Relaxed point defects in Ho3Pd2Ge3 (Cmcm)

Each is one defect in a periodic cell, named by the atoms that it adds and removes. Nearby atoms may have rearranged, and its site needn't be the most stable one. Unless it was free, the lattice is the bulk crystal's, which may come from another functional.

One Ho vacancy (Ge30Ho29Pd20), relaxed in r2SCAN:
79
Lattice="0 -10.4324 0 -10.735 5.2162 0 0 0 -14.2915" pbc="T T T"
Ge 0 -9.249 -13.671
Ge -6.417 -4.072 -13.738
Ge -2.137 -4.078 -13.743
Ge -8.598 1.138 -13.743
Ge -4.318 1.144 -13.738
Pd -2.197 -8.322 -12.882
Pd 0 -3.164 -12.863
Pd -8.538 -3.106 -12.882
Pd -4.269 -3.107 -12.852
Pd -6.466 2.109 -12.852
Ho 0 -6.3 -12.672
Ho -4.306 -6.16 -12.744
Ho -8.633 -6.114 -12.687
Ho -6.429 -0.944 -12.744
Ho -2.102 -0.898 -12.687
Ge -6.47 -6.816 -10.719
Ge -2.2 -6.843 -10.719
Ho -6.422 -3.766 -10.719
Ho -2.138 -3.821 -10.719
Ge 0 -1.699 -10.719
Ge -8.535 -1.626 -10.719
Ge -4.265 -1.6 -10.719
Ho -8.597 1.396 -10.719
Ho -4.313 1.451 -10.719
Ho 0 -6.3 -8.765
Ho -8.633 -6.114 -8.75
Ho -2.102 -0.898 -8.75
Ho -4.306 -6.16 -8.694
Ho -6.429 -0.944 -8.694
Pd -2.197 -8.322 -8.555
Pd 0 -3.164 -8.574
Pd -8.538 -3.106 -8.555
Pd -4.269 -3.107 -8.586
Pd -6.466 2.109 -8.586
Ge 0 -9.249 -7.767
Ge -6.417 -4.072 -7.699
Ge -2.137 -4.078 -7.694
Ge -8.598 1.138 -7.694
Ge -4.318 1.144 -7.699
Ge -6.454 -6.365 -6.598
Ge -2.148 -6.356 -6.577
Ge -8.587 -1.14 -6.577
Ge -4.281 -1.149 -6.598
Ge 0 -1.103 -6.611
Pd -4.302 -7.309 -5.698
Pd 0 -7.313 -5.704
Pd -6.433 -2.093 -5.698
Pd -2.13 -2.087 -5.717
Pd -8.605 3.129 -5.717
Ho -8.582 -4.262 -5.606
Ho -4.288 -4.274 -5.591
Ho 0 -4.276 -5.6
Ho -6.447 0.943 -5.591
Ho -2.153 0.954 -5.606
Ge 0 -8.825 -3.573
Ho -6.45 -6.644 -3.573
Ho -2.154 -6.647 -3.573
Ge -6.434 -3.618 -3.573
Ge -2.141 -3.6 -3.573
Ho -8.581 -1.43 -3.573
Ho -4.285 -1.428 -3.573
Ho 0 -1.416 -3.573
Ge -8.594 1.616 -3.573
Ge -4.301 1.598 -3.573
Ho -4.288 -4.274 -1.555
Ho -6.447 0.943 -1.555
Ho -8.582 -4.262 -1.54
Ho 0 -4.276 -1.545
Ho -2.153 0.954 -1.54
Pd -4.302 -7.309 -1.448
Pd 0 -7.313 -1.441
Pd -6.433 -2.093 -1.448
Pd -2.13 -2.087 -1.429
Pd -8.605 3.129 -1.429
Ge -2.148 -6.356 -0.569
Ge -8.587 -1.14 -0.569
Ge -6.454 -6.365 -0.548
Ge -4.281 -1.149 -0.548
Ge 0 -1.103 -0.535

One Pd vacancy (Ge30Ho30Pd19), relaxed in r2SCAN:
79
Lattice="0 -10.4324 0 -10.735 5.2162 0 0 0 -14.2915" pbc="T T T"
Ge 0 -9.285 -13.745
Ge -6.441 -4.074 -13.738
Ge -2.148 -4.063 -13.747
Ge -4.294 1.142 -13.738
Ge -8.587 1.153 -13.747
Pd -2.152 -8.357 -12.834
Pd -8.583 -3.141 -12.834
Pd -4.295 -3.133 -12.841
Pd 0 -3.149 -12.839
Pd -6.44 2.083 -12.841
Ho -8.587 -6.172 -12.744
Ho -4.291 -6.171 -12.738
Ho 0 -6.174 -12.742
Ho -6.444 -0.955 -12.738
Ho -2.148 -0.956 -12.744
Ho 0 -9.018 -10.741
Ge -6.435 -6.822 -10.717
Ge -2.146 -6.834 -10.706
Ho -6.44 -3.793 -10.713
Ho -2.141 -3.8 -10.717
Ge -8.589 -1.618 -10.706
Ge -4.3 -1.605 -10.717
Ge 0 -1.622 -10.727
Ho -8.594 1.416 -10.717
Ho -4.295 1.423 -10.713
Ho -8.588 -6.177 -8.708
Ho -4.273 -6.169 -8.664
Ho 0 -6.207 -8.665
Ho -6.462 -0.953 -8.664
Ho -2.146 -0.961 -8.708
Pd -4.301 -3.124 -8.598
Pd 0 -3.15 -8.603
Pd -6.433 2.093 -8.598
Pd -2.134 -8.302 -8.519
Pd -8.601 -3.086 -8.519
Ge 0 -9.415 -7.856
Ge -6.44 -4.086 -7.712
Ge -2.151 -4.08 -7.709
Ge -8.584 1.136 -7.709
Ge -4.295 1.13 -7.712
Ge -6.44 -6.355 -6.579
Ge -4.295 -1.139 -6.579
Ge -2.029 -6.348 -6.505
Ge -8.706 -1.132 -6.505
Ge 0 -1.104 -6.548
Pd -4.268 -7.285 -5.709
Pd -6.467 -2.069 -5.709
Pd -2.139 -2.099 -5.733
Pd -8.596 3.117 -5.733
Ho -4.292 -4.264 -5.602
Ho 0 -4.282 -5.611
Ho -8.641 -4.212 -5.632
Ho -6.443 0.953 -5.602
Ho -2.094 1.004 -5.632
Ge 0 -8.791 -3.594
Ho -6.448 -6.637 -3.584
Ge -6.443 -3.617 -3.587
Ge -2.139 -3.606 -3.58
Ho -4.287 -1.421 -3.584
Ho 0 -1.403 -3.566
Ge -8.596 1.61 -3.58
Ge -4.292 1.599 -3.587
Ho -2.188 -6.64 -3.54
Ho -8.546 -1.424 -3.54
Ho -8.608 -4.262 -1.56
Ho -4.297 -4.261 -1.558
Ho 0 -4.27 -1.564
Ho -6.437 0.955 -1.558
Ho -2.127 0.954 -1.56
Pd -4.296 -7.306 -1.452
Pd 0 -7.269 -1.469
Pd -6.438 -2.09 -1.452
Pd -2.146 -2.079 -1.462
Pd -8.589 3.137 -1.462
Ge -6.442 -6.36 -0.563
Ge -4.293 -1.144 -0.563
Ge -2.154 -6.366 -0.541
Ge 0 -1.169 -0.532
Ge -8.581 -1.149 -0.541

One Ge vacancy (Ge29Ho30Pd20), relaxed in r2SCAN:
79
Lattice="0 -10.4324 0 -10.735 5.2162 0 0 0 -14.2915" pbc="T T T"
Ge -6.491 -4.104 -13.727
Ge -2.16 -4.072 -13.738
Ge -8.574 1.144 -13.738
Ge -4.244 1.112 -13.727
Pd -2.067 -8.357 -12.858
Pd -8.668 -3.141 -12.858
Pd -4.335 -3.152 -12.843
Pd 0 -3.112 -12.847
Pd -6.4 2.064 -12.843
Ho -8.573 -6.208 -12.748
Ho -4.274 -6.174 -12.749
Ho 0 -6.117 -12.738
Ho -6.461 -0.958 -12.749
Ho -2.162 -0.992 -12.748
Ho 0 -9.018 -10.803
Ge -6.429 -6.84 -10.722
Ge -2.122 -6.824 -10.705
Ho -6.48 -3.805 -10.728
Ho -2.156 -3.803 -10.717
Ge -8.613 -1.608 -10.705
Ge -4.306 -1.624 -10.722
Ge 0 -1.618 -10.725
Ho -8.579 1.413 -10.717
Ho -4.255 1.411 -10.728
Ho -8.586 -6.176 -8.703
Ho -4.291 -6.175 -8.7
Ho 0 -6.17 -8.689
Ho -6.444 -0.959 -8.7
Ho -2.149 -0.959 -8.703
Pd -2.138 -8.347 -8.588
Pd -8.597 -3.131 -8.588
Pd -4.3 -3.137 -8.598
Pd 0 -3.122 -8.584
Pd -6.435 2.079 -8.598
Ge 0 -9.302 -7.724
Ge -6.445 -4.073 -7.707
Ge -2.151 -4.069 -7.704
Ge -8.584 1.147 -7.704
Ge -4.29 1.144 -7.707
Ge -6.438 -6.365 -6.595
Ge -2.146 -6.361 -6.59
Ge -8.589 -1.145 -6.59
Ge -4.297 -1.149 -6.595
Ge 0 -1.141 -6.579
Pd -4.293 -7.3 -5.691
Pd 0 -7.292 -5.696
Pd -6.442 -2.083 -5.691
Pd -2.151 -2.078 -5.696
Pd -8.584 3.138 -5.696
Ho -8.589 -4.267 -5.597
Ho -4.298 -4.263 -5.596
Ho 0 -4.247 -5.591
Ho -2.146 0.95 -5.597
Ho -6.437 0.953 -5.596
Ge 0 -8.808 -3.574
Ho -6.456 -6.63 -3.569
Ho -2.165 -6.634 -3.572
Ge -6.449 -3.606 -3.561
Ge -2.145 -3.599 -3.578
Ho -8.57 -1.418 -3.572
Ho -4.279 -1.414 -3.569
Ge -8.59 1.617 -3.578
Ge -4.286 1.61 -3.561
Ho 0 -1.384 -3.524
Pd 0 -7.157 -1.566
Pd -4.283 -7.288 -1.454
Ho -4.305 -4.261 -1.543
Ho -8.663 -4.235 -1.483
Ho 0 -4.175 -1.536
Pd -6.452 -2.072 -1.454
Ho -6.43 0.955 -1.543
Ho -2.072 0.981 -1.483
Pd -2.155 -2.093 -1.45
Pd -8.58 3.123 -1.45
Ge -6.437 -6.382 -0.557
Ge -4.298 -1.166 -0.557
Ge -2.119 -6.417 -0.52
Ge -8.616 -1.201 -0.52
Ge 0 -1.05 -0.537
